Relaxed structures from a DFT study of these cases:
- the reaction SiMe2(NMe2)2 → SiMe2(NMe2)* + NMe2* (SiMe2(NMe2)2 = bis(dimethylamino)dimethylsilane) on a disordered RuO2 layer on Ru(0001), with 3.8 OH per nm² (a model of ruthenium's native oxide)
- the reaction O-H* + SiMe2(NMe2)2 → O-SiMe2(NMe2)* + HNMe2 (SiMe2(NMe2)2 = bis(dimethylamino)dimethylsilane) on a disordered RuO2 layer on Ru(0001), with 3.8 OH per nm² (a model of ruthenium's native oxide)
- the reaction SiMe2(NMe2)2 → SiC6H18N2(H)* (in which the surface's O-H bond parts, with what it took from the surface in brackets; SiMe2(NMe2)2 = bis(dimethylamino)dimethylsilane) on a disordered RuO2 layer on Ru(0001), with 3.8 OH per nm² (a model of ruthenium's native oxide)
- bis(dimethylamino)dimethylsilane adsorbed on a disordered RuO2 layer on Ru(0001), with 3.8 OH per nm² (a model of ruthenium's native oxide)

They can include metastable forms and reference structures, such as a clean host or a free molecule. Learned potentials proposed many of the starting structures, and made any amorphous part.

A slab (C6H24N2O35Ru91Si, net moment 4.3 μB), relaxed in r2SCAN+rVV10 with the first 25 atoms held:
159
Lattice="13.485 0 0 -6.7425 11.6784 0 0 0 30" pbc="T T F"
Ru 1.348 0.779 6
Ru 4.045 0.779 6
Ru 6.742 0.779 6
Ru 9.44 0.779 6
Ru 12.136 0.779 6
Ru 0 3.114 6
Ru 2.697 3.114 6
Ru 5.394 3.114 6
Ru 8.091 3.114 6
Ru 10.788 3.114 6
Ru -1.348 5.45 6
Ru 1.348 5.45 6
Ru 4.045 5.45 6
Ru 6.742 5.45 6
Ru 9.44 5.45 6
Ru -2.697 7.786 6
Ru 0 7.786 6
Ru 2.697 7.786 6
Ru 5.394 7.786 6
Ru 8.091 7.786 6
Ru -4.045 10.121 6
Ru -1.348 10.121 6
Ru 1.348 10.121 6
Ru 4.045 10.121 6
Ru 6.742 10.121 6
Ru 5.388 1.56 8.036
Ru 1.336 3.899 8.026
Ru 4.034 3.899 8.041
Ru 9.432 3.878 8.015
Ru -2.68 6.225 8.024
Ru -0.018 6.244 8.033
Ru -4.046 8.544 8.04
Ru 1.355 8.567 8.034
Ru 6.745 8.56 8.017
Ru -5.387 10.919 8.029
Ru -2.697 10.889 8.036
Ru 0.001 1.542 8.07
Ru 8.1 1.544 8.064
Ru 10.782 1.542 8.076
Ru 2.668 1.568 8.064
Ru -1.362 3.895 8.058
Ru 6.746 3.882 8.059
Ru 2.731 6.234 8.054
Ru 5.411 6.207 8.076
Ru 8.074 6.236 8.055
Ru -1.344 8.57 8.053
Ru 4.073 8.59 8.067
Ru 0 10.89 8.061
Ru 2.713 10.889 8.104
Ru 5.393 10.911 8.072
Ru 9.441 5.42 10.038
Ru 1.346 5.526 10.03
Ru 6.685 0.752 10.112
Ru 4.027 0.869 10.085
Ru 8.082 3.047 10.111
Ru 5.409 3.087 10.109
Ru 10.741 3.093 10.061
Ru -0.034 3.188 10.076
Ru 2.591 3.162 10.139
Ru 6.775 5.36 10.147
Ru -2.686 7.734 10.086
Ru 5.43 7.694 10.146
Ru -0.011 7.796 10.117
Ru 2.775 7.79 10.097
Ru 8.165 7.775 10.129
Ru -4.005 10.078 10.084
Ru 6.828 10.252 10.066
Ru 1.328 0.816 10.187
Ru 9.433 0.85 10.204
Ru 12.166 0.809 10.184
Ru -1.308 5.439 10.171
Ru 4.103 5.45 10.163
Ru 1.249 10.023 10.153
Ru -1.311 10.119 10.167
Ru 4.257 10.05 10.292
O 2.608 10.76 11.394
O -0.581 4.261 11.78
O -2.801 9.83 11.756
O 6.558 0.603 12.047
O 3.99 1.313 11.956
O 8.875 2.179 11.962
O 9.51 5.107 11.955
O 1.199 6.077 12.002
O 2.234 3.462 12.11
O 5.691 7.394 12.05
O 8.465 7.644 12.124
O 2.974 7.955 12.065
O 11.923 1.097 12.207
Ru 6.836 8.916 12.244
O 5.098 9.961 12.241
O 1.361 0.96 12.26
Ru 4.107 3.273 12.326
O 6.887 4.81 12.287
O 4.161 5.289 12.412
Ru 6.557 11.349 12.386
Ru -3.845 11.479 12.443
Ru 6.855 2.502 12.458
Ru -2.983 8.019 12.632
Ru -2.141 5.49 12.714
Ru -0.253 7.479 12.653
Ru 1.68 9.374 12.678
Ru -0.852 10.53 12.836
O -5.383 10.238 12.945
Ru 0.858 4.544 13.162
O 10.994 3.67 13.318
Ru 8.261 5.866 13.257
Ru 2.67 6.451 13.255
O 5.328 2.763 13.546
Ru 5.799 5.997 13.488
O -1.408 8.713 13.552
Ru 12.06 2.086 13.816
Ru 9.303 2.784 13.778
O -0.538 5.828 13.797
O -3.378 6.518 13.832
O 1.29 7.831 13.828
O 0.752 10.592 13.794
O -2.429 11.211 13.764
H 7.723 0.783 14.108
O 0.126 3.002 14.056
O 7.628 1.749 14.25
O 7.146 7.059 14.332
O 12.893 0.274 14.414
O 8.429 4.293 14.363
O 4.285 6.987 14.436
O 2.261 4.928 14.641
H -4.142 9 14.648
H 5.426 11.413 14.757
O 10.537 1.908 14.888
H 2.483 2.331 14.867
H 4.161 0.661 15.038
H 6.498 4.252 15.021
O 5.708 4.82 15.003
H 1.793 0.718 15.17
H 4.225 6.56 15.302
H 1.786 5.305 15.394
C 2.396 1.521 15.591
H -2.686 8.744 15.63
C -3.762 8.881 15.68
H 4.548 2.982 15.783
H 7.403 10.242 15.753
N 3.755 1.02 15.935
H -0.946 10.354 15.931
H -4.222 7.97 16.076
H 5.647 1.791 16.487
H 1.911 1.908 16.488
C 4.611 2.124 16.451
N -4.119 10.027 16.492
C -5.555 10.129 16.706
C -1.263 10.56 16.956
Si -3.003 11.179 17.038
H 7.555 9.225 17.198
H -5.8 10.991 17.329
H 4.268 2.406 17.445
H -0.563 11.281 17.383
H -1.168 9.632 17.524
C 3.237 0.178 18.697
H 2.366 0.834 18.656
H 4.052 0.736 19.161
H -3.755 11.024 19.359
